Relaxed structures from a DFT study of SiO adsorbed on Mo(111)

They can include metastable forms and reference structures, such as a clean host or a free molecule. Learned potentials proposed many of the starting structures, and made any amorphous part.

A slab (Mo84OSi), relaxed in rev-vdW-DF2 with the first 42 atoms held:
86
Lattice="11.7814 0 0 -5.8907 10.203 0 0 0 25" pbc="T T F"
Mo 9.257 0.486 6
Mo 1.683 1.943 6
Mo 5.891 3.401 6
Mo -1.683 4.859 6
Mo 2.525 6.316 6
Mo 6.732 7.774 6
Mo -0.841 9.231 6
Mo 6.732 0.972 6.909
Mo -0.841 2.429 6.909
Mo 3.366 3.887 6.909
Mo 7.574 5.344 6.909
Mo 0 6.802 6.909
Mo 4.208 8.26 6.909
Mo -3.366 9.717 6.909
Mo 0 0 7.818
Mo 4.208 1.458 7.818
Mo 8.415 2.915 7.818
Mo 0.842 4.373 7.818
Mo 5.049 5.83 7.818
Mo -2.525 7.288 7.818
Mo 1.683 8.745 7.818
Mo 9.257 0.486 8.727
Mo 1.683 1.943 8.727
Mo 5.891 3.401 8.727
Mo -1.683 4.859 8.727
Mo 2.525 6.316 8.727
Mo 6.732 7.774 8.727
Mo -0.841 9.231 8.727
Mo 6.732 0.972 9.636
Mo -0.841 2.429 9.636
Mo 3.366 3.887 9.636
Mo 7.574 5.344 9.636
Mo 0 6.802 9.636
Mo 4.208 8.26 9.636
Mo -3.366 9.717 9.636
Mo 0 0 10.545
Mo 4.208 1.458 10.545
Mo 8.415 2.915 10.545
Mo 0.842 4.373 10.545
Mo 5.049 5.83 10.545
Mo -2.525 7.288 10.545
Mo 1.683 8.745 10.545
Mo 6.73 7.774 11.439
Mo 9.257 0.491 11.471
Mo 1.686 1.944 11.472
Mo 5.89 3.393 11.468
Mo -1.681 4.859 11.469
Mo 2.517 6.317 11.468
Mo -0.838 9.232 11.469
Mo 6.728 0.966 12.406
Mo -0.845 2.427 12.405
Mo 3.364 3.876 12.404
Mo 7.579 5.33 12.385
Mo 0.002 6.802 12.406
Mo 4.195 8.258 12.384
Mo -3.362 9.717 12.396
Mo 5.034 5.813 13.247
Mo -0.003 0.004 13.285
Mo 4.192 1.447 13.309
Mo 8.401 2.929 13.295
Mo 0.843 4.367 13.296
Mo -2.524 7.289 13.285
Mo 1.694 8.743 13.298
Mo 6.713 7.749 14.118
Mo 9.257 0.507 14.289
Mo 1.659 1.93 14.299
Mo 5.859 3.422 14.284
Mo -1.67 4.868 14.287
Mo 2.549 6.3 14.281
Mo -0.837 9.217 14.293
Mo 6.727 0.971 15.021
Mo -0.86 2.454 15.033
Mo 3.36 3.878 15.034
Mo 7.563 5.362 15.029
Mo 0.026 6.801 15.03
Mo 4.223 8.254 15.027
Mo -3.371 9.706 15.062
Mo 8.404 2.926 15.748
Mo 0.837 4.37 15.746
Mo 4.213 1.459 15.764
Mo -2.561 7.282 15.778
Mo 1.691 8.761 15.751
Mo 5.871 10.163 15.773
Mo 5.066 5.854 15.874
Si 6.761 7.812 16.674
O 5.792 6.679 17.497

A slab (Mo84OSi), relaxed in rev-vdW-DF2 with the first 42 atoms held:
86
Lattice="11.7814 0 0 -5.8907 10.203 0 0 0 25" pbc="T T F"
Mo 9.257 0.486 6
Mo 1.683 1.943 6
Mo 5.891 3.401 6
Mo -1.683 4.859 6
Mo 2.525 6.316 6
Mo 6.732 7.774 6
Mo -0.841 9.231 6
Mo 6.732 0.972 6.909
Mo -0.841 2.429 6.909
Mo 3.366 3.887 6.909
Mo 7.574 5.344 6.909
Mo 0 6.802 6.909
Mo 4.208 8.26 6.909
Mo -3.366 9.717 6.909
Mo 0 0 7.818
Mo 4.208 1.458 7.818
Mo 8.415 2.915 7.818
Mo 0.842 4.373 7.818
Mo 5.049 5.83 7.818
Mo -2.525 7.288 7.818
Mo 1.683 8.745 7.818
Mo 9.257 0.486 8.727
Mo 1.683 1.943 8.727
Mo 5.891 3.401 8.727
Mo -1.683 4.859 8.727
Mo 2.525 6.316 8.727
Mo 6.732 7.774 8.727
Mo -0.841 9.231 8.727
Mo 6.732 0.972 9.636
Mo -0.841 2.429 9.636
Mo 3.366 3.887 9.636
Mo 7.574 5.344 9.636
Mo 0 6.802 9.636
Mo 4.208 8.26 9.636
Mo -3.366 9.717 9.636
Mo 0 0 10.545
Mo 4.208 1.458 10.545
Mo 8.415 2.915 10.545
Mo 0.842 4.373 10.545
Mo 5.049 5.83 10.545
Mo -2.525 7.288 10.545
Mo 1.683 8.745 10.545
Mo 1.68 1.948 11.428
Mo 9.256 0.488 11.472
Mo 5.896 3.401 11.47
Mo -1.682 4.861 11.471
Mo 2.525 6.317 11.469
Mo 6.731 7.771 11.469
Mo -0.841 9.23 11.467
Mo 6.735 0.971 12.402
Mo -0.859 2.434 12.386
Mo 3.371 3.889 12.388
Mo 7.575 5.34 12.403
Mo -0.008 6.8 12.4
Mo 4.209 8.255 12.408
Mo -3.365 9.703 12.384
Mo 4.212 1.451 13.282
Mo 8.432 2.913 13.309
Mo 0.83 4.372 13.305
Mo 5.034 5.817 13.304
Mo -2.535 7.303 13.304
Mo 1.68 8.739 13.297
Mo 5.878 10.2 13.292
Mo 1.682 1.938 14.074
Mo 9.278 0.485 14.283
Mo 5.894 3.389 14.285
Mo -1.682 4.854 14.296
Mo 2.506 6.308 14.286
Mo 6.715 7.766 14.283
Mo -0.846 9.239 14.285
Mo 6.742 0.967 15.028
Mo 7.567 5.346 15.025
Mo -0.019 6.817 15.03
Mo 4.205 8.251 15.034
Mo -0.859 2.418 15.118
Mo 3.362 3.879 15.061
Mo -3.395 9.721 15.064
Mo 1.669 8.743 15.744
Mo 0.014 0.012 15.796
Mo 4.204 1.445 15.792
Mo 8.369 2.927 15.769
Mo 0.861 4.425 15.772
Mo 5.043 5.831 15.762
Mo -2.536 7.283 15.762
Si 1.842 1.94 16.581
O 0.169 1.763 17.018

A slab (Mo84OSi), relaxed in rev-vdW-DF2 with the first 42 atoms held:
86
Lattice="11.7814 0 0 -5.8907 10.203 0 0 0 25" pbc="T T F"
Mo 9.257 0.486 6
Mo 1.683 1.943 6
Mo 5.891 3.401 6
Mo -1.683 4.859 6
Mo 2.525 6.316 6
Mo 6.732 7.774 6
Mo -0.841 9.231 6
Mo 6.732 0.972 6.909
Mo -0.841 2.429 6.909
Mo 3.366 3.887 6.909
Mo 7.574 5.344 6.909
Mo 0 6.802 6.909
Mo 4.208 8.26 6.909
Mo -3.366 9.717 6.909
Mo 0 0 7.818
Mo 4.208 1.458 7.818
Mo 8.415 2.915 7.818
Mo 0.842 4.373 7.818
Mo 5.049 5.83 7.818
Mo -2.525 7.288 7.818
Mo 1.683 8.745 7.818
Mo 9.257 0.486 8.727
Mo 1.683 1.943 8.727
Mo 5.891 3.401 8.727
Mo -1.683 4.859 8.727
Mo 2.525 6.316 8.727
Mo 6.732 7.774 8.727
Mo -0.841 9.231 8.727
Mo 6.732 0.972 9.636
Mo -0.841 2.429 9.636
Mo 3.366 3.887 9.636
Mo 7.574 5.344 9.636
Mo 0 6.802 9.636
Mo 4.208 8.26 9.636
Mo -3.366 9.717 9.636
Mo 0 0 10.545
Mo 4.208 1.458 10.545
Mo 8.415 2.915 10.545
Mo 0.842 4.373 10.545
Mo 5.049 5.83 10.545
Mo -2.525 7.288 10.545
Mo 1.683 8.745 10.545
Mo 6.734 7.772 11.43
Mo 9.255 0.491 11.47
Mo 1.685 1.943 11.468
Mo 5.891 3.402 11.473
Mo -1.685 4.859 11.472
Mo 2.522 6.317 11.466
Mo -0.838 9.229 11.47
Mo 6.73 0.97 12.403
Mo -0.846 2.428 12.404
Mo 3.369 3.881 12.404
Mo 7.586 5.328 12.387
Mo 0 6.801 12.398
Mo 4.195 8.255 12.383
Mo -3.361 9.718 12.388
Mo 11.773 0.006 13.285
Mo 4.192 1.447 13.307
Mo 8.405 2.935 13.31
Mo 0.838 4.367 13.295
Mo 5.042 5.821 13.291
Mo -2.528 7.274 13.305
Mo 1.691 8.744 13.302
Mo 6.727 7.77 14.075
Mo 9.256 0.493 14.289
Mo 1.664 1.934 14.28
Mo 5.88 3.417 14.282
Mo -1.699 4.872 14.3
Mo 2.513 6.31 14.277
Mo -0.838 9.225 14.285
Mo 6.723 0.973 15.024
Mo -0.845 2.437 15.032
Mo 3.354 3.882 15.029
Mo 0.012 6.797 15.03
Mo 7.556 5.327 15.124
Mo 4.208 8.239 15.06
Mo -3.365 9.71 15.062
Mo 0.839 4.363 15.748
Mo 4.208 1.459 15.763
Mo 8.415 2.874 15.767
Mo 5.042 5.852 15.793
Mo -2.472 7.333 15.777
Mo 1.67 8.746 15.76
Mo 5.862 10.191 15.787
Si 6.72 7.924 16.583
O 6.743 6.24 17.022
